Relaxed structures: R-3m Sb2Te2Se(0001) on F-43m CdS(111)A

4 cells of Sb2Te2Se(0001) on 4 of CdS(111)A, with [2-1-10] along [10-1]; the film is strained by −1.3% and −1.3% in the plane and +1.6% along its normal. The learned potential PET-MAD placed the film on the substrate, for up to three pairs of terminations. DFT then relaxed up to 6 Å on each side of the interface, with the rest of the substrate held and the rest of the film rigid, and the same atoms of each slab alone.

The interface (28 Cd, 28 S, 24 Sb, 12 Se and 24 Te atoms), relaxed in r2SCAN+rVV10:
116
Lattice="8.2902 0 0 -4.1451 7.1795 0 0 0 67.2" pbc="T T F"
Cd 2.061 1.176 7.391
S 2.071 5.981 8.207
S 0.082 2.338 8.377
S 4.052 2.338 8.357
S -2.072 6.07 8.386
Cd 6.21 3.574 9.008
Cd 2.069 3.78 9.313
Cd 0.167 7.077 9.319
Cd 3.975 7.074 9.325
S 6.218 3.588 11.62
S 2.072 3.595 11.822
S 0.005 7.177 11.826
S 4.141 7.179 11.829
Cd 2.072 1.197 12.605
Cd 6.218 1.197 12.605
Cd 0 4.786 12.605
Cd 4.145 4.786 12.605
S 2.072 1.197 15.143
S 6.218 1.197 15.143
S 0 4.786 15.143
S 4.145 4.786 15.143
Cd 0 2.393 15.989
Cd 4.145 2.393 15.989
Cd -2.073 5.983 15.989
Cd 2.072 5.983 15.989
S 0 2.393 18.527
S 4.145 2.393 18.527
S -2.073 5.983 18.527
S 2.072 5.983 18.527
Cd 0 0 19.373
Cd 4.145 0 19.373
Cd -2.073 3.59 19.373
Cd 2.072 3.59 19.373
S 0 0 21.912
S 4.145 0 21.912
S -2.073 3.59 21.912
S 2.072 3.59 21.912
Cd 2.072 1.197 22.758
Cd 6.218 1.197 22.758
Cd 0 4.786 22.758
Cd 4.145 4.786 22.758
S 2.063 1.197 25.283
S 6.213 1.197 25.283
S -0.007 4.788 25.326
S 4.138 4.792 25.283
Cd 4.14 2.395 26.074
Cd -0.005 2.364 26.171
Cd -2.102 5.998 26.17
Cd 2.091 5.999 26.171
S 4.133 2.401 28.645
S -0.01 2.184 28.71
S -2.28 6.103 28.708
S 2.247 6.097 28.709
Cd -1.95 3.676 28.888
Cd 1.93 3.673 28.891
Cd -0.015 7.034 28.887
Te 4.15 7.158 31.972
Te 2.079 3.566 32.073
Te 6.226 3.569 32.071
Te 0.007 7.153 32.071
Sb 2.029 1.158 33.788
Sb 6.242 1.163 33.788
Sb -0.008 4.771 33.827
Sb 4.138 4.815 33.788
Se 0.003 2.371 35.607
Se 4.146 2.373 35.632
Se -2.072 5.963 35.605
Se 2.076 5.963 35.608
Sb 2.07 3.573 37.421
Sb 6.215 3.573 37.421
Sb -0.002 7.162 37.421
Sb 4.143 7.162 37.421
Te 2.07 1.179 39.178
Te 6.215 1.179 39.178
Te -0.002 4.769 39.178
Te 4.143 4.769 39.178
Te -0.002 2.375 42.352
Te 4.143 2.375 42.352
Te -2.075 5.965 42.352
Te 2.07 5.965 42.352
Sb 2.071 3.572 44.11
Sb 6.216 3.572 44.11
Sb -0.002 7.162 44.11
Sb 4.143 7.162 44.11
Se 2.07 1.179 45.918
Se 6.215 1.179 45.918
Se -0.002 4.768 45.918
Se 4.143 4.768 45.918
Sb -0.002 2.376 47.725
Sb 4.143 2.376 47.725
Sb -2.075 5.966 47.725
Sb 2.07 5.966 47.725
Te 2.07 3.572 49.483
Te 6.215 3.572 49.483
Te -0.002 7.162 49.483
Te 4.143 7.162 49.483
Te 2.07 1.179 52.657
Te 6.215 1.179 52.657
Te -0.002 4.768 52.657
Te 4.143 4.768 52.657
Sb -0.002 2.376 54.415
Sb 4.143 2.376 54.415
Sb -2.075 5.965 54.415
Sb 2.071 5.965 54.415
Se 2.071 3.577 56.233
Se 6.216 3.577 56.233
Se -0.001 7.167 56.233
Se 4.144 7.167 56.233
Sb 2.071 1.183 58.053
Sb 6.217 1.183 58.053
Sb -0.001 4.773 58.053
Sb 4.144 4.773 58.053
Te 0.001 2.379 59.8
Te 4.146 2.379 59.8
Te -2.071 5.969 59.8
Te 2.074 5.969 59.8

The strained slab of R-3m Sb2Te2Se(0001) alone (24 Sb, 12 Se and 24 Te atoms), relaxed in r2SCAN+rVV10:
60
Lattice="8.2902 0 0 -4.1451 7.1795 0 0 0 40.96" pbc="T T F"
Te 2.077 3.564 6.606
Te 6.222 3.564 6.606
Te 0.004 7.154 6.606
Te 4.149 7.154 6.606
Sb 2.059 1.182 8.358
Sb 6.204 1.182 8.358
Sb -0.014 4.772 8.358
Sb 4.131 4.772 8.358
Se 0.002 2.368 10.169
Se 4.147 2.368 10.169
Se -2.07 5.958 10.169
Se 2.075 5.958 10.169
Sb 2.066 3.569 11.982
Sb 6.211 3.569 11.982
Sb -0.007 7.159 11.982
Sb 4.138 7.159 11.982
Te 2.066 1.175 13.74
Te 6.211 1.175 13.74
Te -0.007 4.765 13.74
Te 4.138 4.765 13.74
Te -0.007 2.372 16.914
Te 4.138 2.372 16.914
Te -2.079 5.961 16.914
Te 2.066 5.961 16.914
Sb 2.066 3.569 18.672
Sb 6.211 3.569 18.672
Sb -0.007 7.158 18.672
Sb 4.138 7.158 18.672
Se 2.066 1.175 20.48
Se 6.211 1.175 20.48
Se -0.007 4.765 20.48
Se 4.138 4.765 20.48
Sb -0.007 2.372 22.287
Sb 4.138 2.372 22.287
Sb -2.079 5.962 22.287
Sb 2.066 5.962 22.287
Te 2.066 3.569 24.044
Te 6.211 3.569 24.044
Te -0.007 7.158 24.044
Te 4.138 7.158 24.044
Te 2.066 1.175 27.218
Te 6.211 1.175 27.218
Te -0.007 4.765 27.218
Te 4.138 4.765 27.218
Sb -0.007 2.372 28.976
Sb 4.138 2.372 28.976
Sb -2.079 5.962 28.976
Sb 2.066 5.962 28.976
Se 2.067 3.574 30.794
Se 6.212 3.574 30.794
Se -0.006 7.164 30.794
Se 4.139 7.164 30.794
Sb 2.067 1.18 32.615
Sb 6.212 1.18 32.615
Sb -0.006 4.769 32.615
Sb 4.139 4.769 32.615
Te -0.003 2.376 34.361
Te 4.142 2.376 34.361
Te -2.076 5.966 34.361
Te 2.069 5.966 34.361

The interface (28 Cd, 28 S, 24 Sb, 12 Se and 24 Te atoms), relaxed in r2SCAN+rVV10:
116
Lattice="8.2902 0 0 -4.1451 7.1795 0 0 0 67.2" pbc="T T F"
S 4.142 2.344 7.454
S -2.031 6.013 7.457
S 2.023 6.007 7.455
Cd 4.143 0.003 8.408
Cd 2.458 3.814 8.45
Cd 5.827 3.816 8.444
Cd 4.139 6.735 8.446
S -0.002 0.014 10.937
S -2.066 3.585 10.937
S 2.059 3.585 10.94
S 4.142 0 10.973
Cd 2.086 1.189 11.779
Cd 6.199 1.188 11.778
Cd -0.005 4.804 11.779
Cd 4.142 4.788 11.797
S 2.072 1.197 14.32
S 6.218 1.197 14.32
S 0 4.786 14.32
S 4.145 4.786 14.32
Cd 0 2.393 15.167
Cd 4.145 2.393 15.167
Cd -2.073 5.983 15.167
Cd 2.072 5.983 15.167
S 0 2.393 17.705
S 4.145 2.393 17.705
S -2.073 5.983 17.705
S 2.072 5.983 17.705
Cd 0 0 18.551
Cd 4.145 0 18.551
Cd -2.073 3.59 18.551
Cd 2.072 3.59 18.551
S 0 0 21.089
S 4.145 0 21.089
S -2.073 3.59 21.089
S 2.072 3.59 21.089
Cd 2.072 1.197 21.936
Cd 6.218 1.197 21.936
Cd 0 4.786 21.936
Cd 4.145 4.786 21.936
S 2.072 1.197 24.474
S 6.218 1.197 24.474
S 0 4.786 24.474
S 4.145 4.786 24.474
Cd 4.147 2.373 25.238
Cd -2.055 5.991 25.238
Cd 2.058 5.991 25.233
Cd 0.003 2.392 25.505
S 4.15 2.298 27.738
S -1.973 6.045 27.738
S 1.991 6.044 27.731
S 0.005 2.402 28.155
Cd 4.158 0.008 28.687
Cd 2.239 3.692 28.695
Cd 6.065 3.691 28.695
Cd 4.154 7.004 28.695
S 4.15 4.798 30.123
Te 4.164 0.01 31.793
Te 0.03 0.102 32.057
Te 2.018 3.543 32.058
Te -1.983 3.559 32.062
Sb 4.183 2.372 33.736
Sb -2.017 5.994 33.733
Sb 2.104 5.985 33.717
Sb 0.03 2.398 33.845
Se 4.165 4.795 35.4
Se 6.199 1.177 35.648
Se 0.026 4.845 35.647
Se 2.143 1.178 35.652
Sb 0.037 0.001 37.413
Sb 4.182 0.001 37.413
Sb -2.036 3.591 37.413
Sb 2.109 3.591 37.413
Te 0.036 2.394 39.17
Te 4.181 2.394 39.17
Te -2.036 5.984 39.17
Te 2.109 5.984 39.17
Te 2.108 1.197 42.345
Te 6.254 1.197 42.345
Te 0.036 4.787 42.345
Te 4.181 4.787 42.345
Sb 0.036 0.001 44.103
Sb 4.181 0.001 44.103
Sb -2.036 3.59 44.103
Sb 2.109 3.59 44.103
Se 0.036 2.394 45.91
Se 4.181 2.394 45.91
Se -2.037 5.983 45.91
Se 2.108 5.983 45.91
Sb 2.109 1.198 47.718
Sb 6.254 1.198 47.718
Sb 0.037 4.787 47.718
Sb 4.182 4.787 47.718
Te 0.036 0.001 49.475
Te 4.181 0.001 49.475
Te -2.036 3.59 49.475
Te 2.109 3.59 49.475
Te 0.036 2.393 52.65
Te 4.181 2.393 52.65
Te -2.036 5.983 52.65
Te 2.108 5.983 52.65
Sb 2.109 1.197 54.407
Sb 6.254 1.197 54.407
Sb 0.036 4.787 54.407
Sb 4.181 4.787 54.407
Se 0.041 0.002 56.225
Se 4.186 0.002 56.225
Se -2.031 3.592 56.225
Se 2.114 3.592 56.225
Sb 0.04 2.395 58.046
Sb 4.186 2.395 58.046
Sb -2.032 5.985 58.046
Sb 2.113 5.985 58.046
Te 2.114 1.196 59.792
Te 6.259 1.196 59.792
Te 0.041 4.786 59.792
Te 4.187 4.786 59.792
